Relaxed structures: Fm-3m KBr(100) on P63/mmc BN(0001)

4 cells of KBr(100) on 15 of BN(0001), with [01-1] along [7-5-20]; the film is strained by −0.7% and −4.4% in the plane and +0.6% along its normal. The learned potential PET-MAD placed the film on the substrate, for up to three pairs of terminations. DFT then relaxed up to 6 Å on each side of the interface, with the rest of the substrate held and the rest of the film rigid, and the same atoms of each slab alone.

The interface (90 B, 24 Br, 24 K and 90 N atoms), relaxed in r2SCAN+rVV10:
228
Lattice="-2.5023 8.6682 0 -8.758 -2.1671 0 0 0 50.4" pbc="T T F"
N -7.49 -1.444 6.942
B -8.741 -0.722 6.942
B -6.239 -0.722 6.942
B -3.737 -0.722 6.942
N -8.741 0.723 6.942
N -6.239 0.723 6.942
N -3.737 0.723 6.942
N -1.235 0.723 6.942
B -7.49 1.445 6.942
B -4.988 1.445 6.942
B -2.486 1.445 6.942
N -9.993 2.89 6.942
N -7.49 2.89 6.942
N -4.988 2.89 6.942
N -2.486 2.89 6.942
B -8.741 3.612 6.942
B -6.239 3.612 6.942
B -3.737 3.612 6.942
B -1.234 3.612 6.942
N -8.741 5.057 6.942
N -6.239 5.057 6.942
N -3.737 5.057 6.942
B -9.992 5.779 6.942
B -7.49 5.779 6.942
B -4.988 5.779 6.942
B -2.486 5.779 6.942
N -7.49 7.224 6.942
N -4.988 7.224 6.942
N -2.486 7.224 6.942
B -3.737 7.946 6.942
B -7.516 -1.454 10.265
N -8.768 -0.732 10.265
N -6.265 -0.732 10.265
N -3.763 -0.732 10.265
B -8.768 0.713 10.265
B -6.265 0.713 10.265
B -3.763 0.713 10.265
B -1.261 0.713 10.265
N -7.517 1.436 10.265
N -5.014 1.436 10.265
N -2.512 1.436 10.265
B -10.019 2.88 10.265
B -7.516 2.88 10.265
B -5.014 2.88 10.265
B -2.512 2.88 10.265
N -8.768 3.603 10.265
N -6.265 3.603 10.265
N -3.763 3.603 10.265
N -1.261 3.603 10.265
B -8.768 5.047 10.265
B -6.265 5.047 10.265
B -3.763 5.047 10.265
N -10.019 5.77 10.265
N -7.517 5.77 10.265
N -5.014 5.77 10.265
N -2.512 5.77 10.265
B -7.516 7.214 10.265
B -5.014 7.214 10.265
B -2.512 7.214 10.265
N -3.763 7.937 10.265
N -7.507 -1.445 13.634
B -8.758 -0.722 13.634
B -6.256 -0.722 13.634
B -3.753 -0.722 13.634
N -8.758 0.722 13.634
N -6.256 0.722 13.634
N -3.753 0.722 13.634
N -1.251 0.722 13.634
B -7.507 1.445 13.634
B -5.005 1.445 13.634
B -2.502 1.445 13.634
N -10.009 2.889 13.634
N -7.507 2.889 13.634
N -5.005 2.889 13.634
N -2.502 2.889 13.634
B -8.758 3.612 13.634
B -6.256 3.612 13.634
B -3.753 3.612 13.634
B -1.251 3.612 13.634
N -8.758 5.056 13.634
N -6.256 5.056 13.634
N -3.753 5.056 13.634
B -10.009 5.779 13.634
B -7.507 5.779 13.634
B -5.005 5.779 13.634
B -2.502 5.779 13.634
N -7.507 7.223 13.634
N -5.005 7.223 13.634
N -2.502 7.223 13.634
B -3.753 7.946 13.634
B -7.507 -1.445 16.869
N -8.758 -0.722 16.869
N -6.256 -0.722 16.869
N -3.753 -0.722 16.869
B -8.758 0.722 16.869
B -6.256 0.722 16.869
B -3.753 0.722 16.869
B -1.251 0.722 16.869
N -7.507 1.445 16.869
N -5.005 1.445 16.869
N -2.502 1.445 16.869
B -10.009 2.889 16.869
B -7.507 2.889 16.869
B -5.005 2.889 16.869
B -2.502 2.889 16.869
N -8.758 3.612 16.869
N -6.256 3.612 16.869
N -3.753 3.612 16.869
N -1.251 3.612 16.869
B -8.758 5.056 16.869
B -6.256 5.056 16.869
B -3.753 5.056 16.869
N -10.009 5.779 16.869
N -7.507 5.779 16.869
N -5.005 5.779 16.869
N -2.502 5.779 16.869
B -7.507 7.223 16.869
B -5.005 7.223 16.869
B -2.502 7.223 16.869
N -3.753 7.946 16.869
N -7.508 -1.441 20.188
B -8.759 -0.719 20.186
B -6.256 -0.719 20.186
B -3.754 -0.719 20.184
N -8.759 0.726 20.186
N -6.257 0.726 20.185
N -3.755 0.725 20.186
N -1.252 0.726 20.186
B -7.508 1.448 20.188
B -5.006 1.448 20.187
B -2.503 1.448 20.187
N -10.01 2.893 20.187
N -7.508 2.893 20.187
N -5.006 2.893 20.188
N -2.503 2.893 20.186
B -8.759 3.615 20.186
B -6.257 3.615 20.186
B -3.754 3.615 20.186
B -1.252 3.615 20.186
N -8.759 5.06 20.186
N -6.257 5.06 20.186
N -3.754 5.06 20.187
B -10.01 5.782 20.186
B -7.508 5.782 20.187
B -5.005 5.782 20.186
B -2.503 5.782 20.187
N -7.508 7.227 20.186
N -5.006 7.227 20.187
N -2.503 7.227 20.186
B -3.754 7.949 20.187
B -7.514 -1.437 23.503
N -8.766 -0.715 23.522
N -6.265 -0.715 23.503
N -3.762 -0.715 23.544
B -8.765 0.732 23.499
B -6.266 0.732 23.505
B -3.761 0.733 23.496
B -1.263 0.731 23.492
N -7.517 1.453 23.472
N -5.013 1.452 23.498
N -2.512 1.452 23.464
B -10.019 2.898 23.486
B -7.516 2.895 23.502
B -5.013 2.895 23.503
B -2.511 2.894 23.509
N -8.767 3.619 23.515
N -6.264 3.619 23.521
N -3.763 3.62 23.52
N -1.26 3.62 23.505
B -8.764 5.066 23.505
B -6.267 5.066 23.491
B -3.762 5.066 23.503
N -10.018 5.787 23.517
N -7.515 5.787 23.455
N -5.015 5.786 23.501
N -2.51 5.786 23.481
B -7.518 7.228 23.499
B -5.01 7.23 23.513
B -2.513 7.231 23.502
N -3.762 7.955 23.492
K -8.283 -1.563 26.925
K -3.908 -0.473 26.947
Br -6.72 1.148 26.947
Br -2.339 2.233 26.945
K -9.534 2.776 26.929
K -5.154 3.857 26.915
Br -7.969 5.484 26.939
Br -3.596 6.568 26.938
Br -8.282 -1.567 30.208
Br -3.903 -0.482 30.218
K -6.719 1.143 30.219
K -2.338 2.227 30.218
Br -9.533 2.769 30.21
Br -5.154 3.851 30.204
K -7.968 5.476 30.216
K -3.59 6.56 30.215
K -8.282 -1.567 33.5
K -3.903 -0.484 33.5
Br -6.718 1.141 33.5
Br -2.339 2.225 33.5
K -9.533 2.767 33.5
K -5.154 3.85 33.5
Br -7.969 5.475 33.5
Br -3.59 6.559 33.5
Br -8.282 -1.567 36.792
Br -3.903 -0.484 36.792
K -6.718 1.141 36.792
K -2.339 2.225 36.792
Br -9.533 2.767 36.792
Br -5.154 3.85 36.792
K -7.969 5.475 36.792
K -3.59 6.559 36.792
K -8.273 -1.567 40.084
K -3.894 -0.483 40.084
Br -6.712 1.144 40.075
Br -2.333 2.227 40.075
K -9.524 2.767 40.084
K -5.145 3.851 40.084
Br -7.963 5.478 40.075
Br -3.584 6.561 40.075
Br -8.281 -1.572 43.377
Br -3.902 -0.488 43.377
K -6.716 1.136 43.352
K -2.337 2.219 43.352
Br -9.532 2.762 43.377
Br -5.153 3.846 43.377
K -7.967 5.47 43.352
K -3.588 6.553 43.352

The strained slab of Fm-3m KBr(100) alone (24 Br and 24 K atoms), relaxed in r2SCAN+rVV10:
48
Lattice="-2.5023 8.6682 0 -8.758 -2.1671 0 0 0 30.24" pbc="T T F"
K -8.277 -1.58 6.916
K -3.899 -0.501 6.917
Br -6.714 1.132 6.888
Br -2.341 2.211 6.887
K -9.527 2.748 6.915
K -5.148 3.838 6.937
Br -7.969 5.462 6.888
Br -3.589 6.549 6.893
Br -8.278 -1.581 10.186
Br -3.9 -0.504 10.191
K -6.709 1.123 10.18
K -2.335 2.205 10.178
Br -9.533 2.745 10.191
Br -5.149 3.835 10.196
K -7.967 5.453 10.178
K -3.588 6.545 10.184
K -8.281 -1.577 13.476
K -3.902 -0.494 13.476
Br -6.718 1.132 13.476
Br -2.339 2.215 13.476
K -9.533 2.757 13.476
K -5.154 3.841 13.476
Br -7.969 5.466 13.476
Br -3.59 6.549 13.476
Br -8.281 -1.577 16.767
Br -3.902 -0.494 16.767
K -6.718 1.132 16.767
K -2.339 2.215 16.767
Br -9.533 2.757 16.767
Br -5.154 3.841 16.767
K -7.969 5.466 16.767
K -3.59 6.549 16.767
K -8.272 -1.577 20.059
K -3.893 -0.493 20.059
Br -6.712 1.134 20.051
Br -2.333 2.218 20.051
K -9.524 2.757 20.059
K -5.144 3.841 20.059
Br -7.963 5.468 20.051
Br -3.584 6.552 20.051
K -6.715 1.126 23.327
K -2.336 2.21 23.327
K -7.966 5.46 23.327
K -3.587 6.544 23.327
Br -8.28 -1.581 23.353
Br -3.901 -0.498 23.353
Br -9.531 2.753 23.353
Br -5.152 3.836 23.353
